Relaxed structures from a DFT study of the Σ33 (118)[1-10] symmetric tilt grain boundary in fcc Al

They can include metastable forms and reference structures, such as a clean host or a free molecule. Learned potentials proposed many of the starting structures, and made any amorphous part.

The cleaved cell (Al150), relaxed in r2SCAN:
150
Lattice="2.8246 0 0 0 22.9476 0 0 0 50.5986" pbc="T T F"
Al 1.413 9.756 6.91
Al 0 19.528 7.095
Al 1.413 6.975 7.306
Al 0 16.732 7.585
Al 1.413 14.191 7.716
Al 1.413 4.158 7.766
Al 1.413 1.349 8.23
Al 0 11.695 8.379
Al 1.413 21.475 8.616
Al 0 8.711 9.078
Al 1.413 18.657 9.317
Al 0 5.912 9.508
Al 1.413 15.948 9.857
Al 0 3.101 9.978
Al 1.413 13.233 10.302
Al 0 0.31 10.43
Al 1.413 10.488 10.698
Al 0 20.508 10.933
Al 1.413 7.66 11.258
Al 0 17.738 11.543
Al 1.413 4.873 11.715
Al 0 14.957 12.044
Al 1.413 2.071 12.189
Al 0 12.177 12.495
Al 1.413 22.254 12.684
Al 0 9.409 12.948
Al 1.413 19.492 13.209
Al 0 6.602 13.456
Al 1.413 16.698 13.754
Al 0 3.813 13.932
Al 1.413 13.897 14.241
Al 0 1.042 14.413
Al 1.413 11.12 14.708
Al 0 21.217 14.919
Al 1.413 8.347 15.166
Al 0 18.444 15.427
Al 1.413 5.558 15.648
Al 0 15.652 15.942
Al 1.413 2.786 16.137
Al 0 12.864 16.436
Al 1.413 0.008 16.638
Al 0 10.079 16.904
Al 1.413 20.176 17.133
Al 0 7.296 17.368
Al 1.413 17.396 17.627
Al 0 4.514 17.856
Al 1.413 14.602 18.147
Al 0 1.757 18.338
Al 1.413 11.819 18.638
Al 0 21.907 18.855
Al 1.413 9.022 19.112
Al 0 19.123 19.364
Al 1.413 6.247 19.58
Al 0 16.365 19.832
Al 1.413 3.493 20.089
Al 0 13.548 20.38
Al 1.413 0.722 20.527
Al 0 10.755 20.843
Al 1.413 20.854 21.081
Al 0 7.936 21.327
Al 1.413 18.089 21.597
Al 0 5.254 21.832
Al 1.413 15.373 22.012
Al 0 2.472 22.315
Al 1.413 12.459 22.62
Al 0 22.649 22.698
Al 1.413 9.603 22.998
Al 0 19.766 23.345
Al 1.413 7 23.71
Al 0 17.135 23.933
Al 1.413 4.29 24.012
Al 0 14.372 24.094
Al 1.413 1.357 24.508
Al 0 11.063 24.725
Al 1.413 21.551 24.767
Al 0 3.16 26.013
Al 0 6.108 26.024
Al 1.413 8.823 26.035
Al 1.413 13.055 25.956
Al 1.413 15.926 26.022
Al 1.413 18.824 26.031
Al 1.413 21.54 27.289
Al 0 11.219 27.41
Al 1.413 1.352 27.519
Al 0 14.297 27.908
Al 1.413 4.298 28.01
Al 0 17.091 28.115
Al 1.413 7.015 28.331
Al 0 19.731 28.684
Al 1.413 9.631 29.037
Al 0 22.656 29.344
Al 1.413 12.488 29.532
Al 0 2.478 29.714
Al 1.413 15.34 30.006
Al 0 5.268 30.191
Al 1.413 18.061 30.428
Al 0 7.959 30.701
Al 1.413 20.846 30.931
Al 0 10.756 31.225
Al 1.413 0.745 31.496
Al 0 13.569 31.715
Al 1.413 3.518 31.928
Al 0 16.356 32.202
Al 1.413 6.27 32.444
Al 0 19.12 32.661
Al 1.413 9.04 32.948
Al 0 21.917 33.166
Al 1.413 11.836 33.443
Al 0 1.784 33.681
Al 1.413 14.621 33.923
Al 0 4.546 34.156
Al 1.413 17.401 34.392
Al 0 7.319 34.643
Al 1.413 20.179 34.875
Al 0 10.105 35.152
Al 1.413 0.031 35.376
Al 0 12.893 35.648
Al 1.413 2.816 35.877
Al 0 15.669 36.126
Al 1.413 5.586 36.362
Al 0 18.437 36.583
Al 1.413 8.368 36.845
Al 0 21.228 37.063
Al 1.413 11.172 37.364
Al 0 1.09 37.597
Al 1.413 13.944 37.858
Al 0 3.86 38.091
Al 1.413 16.711 38.332
Al 0 6.638 38.584
Al 1.413 19.497 38.803
Al 0 9.423 39.058
Al 1.413 22.282 39.274
Al 0 12.229 39.616
Al 1.413 2.144 39.84
Al 0 14.978 40.1
Al 1.413 4.892 40.322
Al 0 17.745 40.547
Al 1.413 7.665 40.793
Al 0 20.521 41.016
Al 1.413 10.431 41.255
Al 0 0.337 41.476
Al 1.413 13.251 41.916
Al 0 3.164 42.136
Al 1.413 16.02 42.312
Al 0 5.93 42.536
Al 1.413 18.784 42.767
Al 0 8.693 43.014
Al 1.413 21.55 43.247
Al 0 11.425 43.48
Al 1.413 1.331 43.689
